Relaxed structures: P4/nmm SrHCl(001) on P4/nmm LaSF(101)

2 cells of SrHCl(001) on 1 of LaSF(101), with [100] along [010]; the film is strained by −1.1% and −1.8% in the plane and +1.8% along its normal. The learned potential PET-MAD placed the film on the substrate, for up to three pairs of terminations. DFT then relaxed up to 6 Å on each side of the interface, with the rest of the substrate held and the rest of the film rigid, and the same atoms of each slab alone.

The interface (12 Cl, 12 F, 12 H, 12 La, 12 S and 12 Sr atoms), relaxed in r2SCAN+rVV10:
72
Lattice="4.0386 0 0 0 8.023 0 0 0 56" pbc="T T F"
S 2.026 1.739 7.557
F 2.014 5.128 8.016
La 0.004 3.432 8.687
La 2.018 7.359 9.033
F 4.035 6.023 9.598
S 4.038 0.999 10.338
S 2.02 3.841 10.944
F 2.02 6.922 11.511
La 0 5.497 12.289
La 2.02 1.307 12.464
F 0 7.914 13.26
S 0 2.993 13.79
S 2.019 5.829 14.475
F 2.019 0.908 15.005
La 0 7.556 15.806
La 2.019 3.299 15.949
F 0 1.924 16.75
S 0 5.026 17.28
S 2.019 7.862 17.965
F 2.019 2.941 18.495
La 0 1.566 19.296
La 2.019 5.332 19.439
F 0 3.957 20.239
S 0 7.059 20.769
S 2.019 1.872 21.454
F 2.019 4.974 21.984
La 0 3.588 22.788
La 2.019 7.37 22.937
F 0 6.004 23.745
S 4.038 1.023 24.296
S 2.019 3.94 24.895
F 2.019 6.947 25.661
La 0 5.628 26.253
La 2.018 1.418 26.488
F 0.001 7.816 27.395
S 4.038 3.126 27.492
Cl 2.019 5.639 28.881
Cl 2.019 1.289 29.496
Sr 4.038 3.373 30.344
Sr 4.038 7.398 30.292
H 2.018 3.434 31.725
H 4.037 5.398 31.689
H 4.038 1.364 31.783
H 2.018 7.335 31.75
Sr 2.018 1.363 33.144
Sr 2.018 5.39 33.185
Cl 4.037 3.376 34.214
Cl 4.037 7.388 34.214
Cl 2.018 1.37 36.291
Cl 2.018 5.382 36.291
Sr 4.037 3.376 37.352
Sr 4.037 7.388 37.352
H 4.037 1.371 38.786
H 2.018 3.376 38.784
H 4.037 5.382 38.786
H 2.018 7.388 38.784
Sr 2.018 1.371 40.218
Sr 2.018 5.382 40.218
Cl 4.037 3.376 41.278
Cl 4.037 7.388 41.278
Cl 2.018 1.37 43.355
Cl 2.018 5.382 43.355
Sr 4.032 3.378 44.433
Sr 4.032 7.389 44.433
H 4.034 1.371 45.857
H 2.019 3.377 45.854
H 4.034 5.382 45.857
H 2.019 7.388 45.854
Sr 2.022 1.371 47.28
Sr 2.022 5.383 47.28
Cl 0.002 3.379 48.428
Cl 0.002 7.391 48.428

The strained slab of P4/nmm SrHCl(001) alone (12 Cl, 12 H and 12 Sr atoms), relaxed in r2SCAN+rVV10:
36
Lattice="4.0386 0 0 0 8.023 0 0 0 33.6" pbc="T T F"
Cl 2.016 1.372 7.156
Cl 2.016 5.383 7.156
Sr 4.036 3.377 8.302
Sr 4.036 7.388 8.302
H 4.035 1.369 9.729
H 2.014 3.375 9.727
H 4.035 5.38 9.729
H 2.014 7.387 9.727
Sr 2.016 1.37 11.152
Sr 2.016 5.381 11.152
Cl 4.034 3.373 12.23
Cl 4.034 7.385 12.23
Cl 2.015 1.368 14.308
Cl 2.015 5.379 14.308
Sr 4.034 3.373 15.368
Sr 4.034 7.385 15.368
H 4.034 1.368 16.802
H 2.015 3.373 16.8
H 4.034 5.379 16.802
H 2.015 7.385 16.8
Sr 2.015 1.368 18.234
Sr 2.015 5.379 18.234
Cl 4.034 3.373 19.294
Cl 4.034 7.385 19.294
Cl 2.015 1.368 21.372
Cl 2.015 5.379 21.372
Sr 4.029 3.375 22.45
Sr 4.029 7.386 22.45
H 4.031 1.368 23.873
H 2.016 3.374 23.871
H 4.031 5.38 23.873
H 2.016 7.386 23.871
Sr 2.019 1.368 25.296
Sr 2.019 5.38 25.296
Cl 4.038 3.376 26.444
Cl 4.038 7.388 26.444
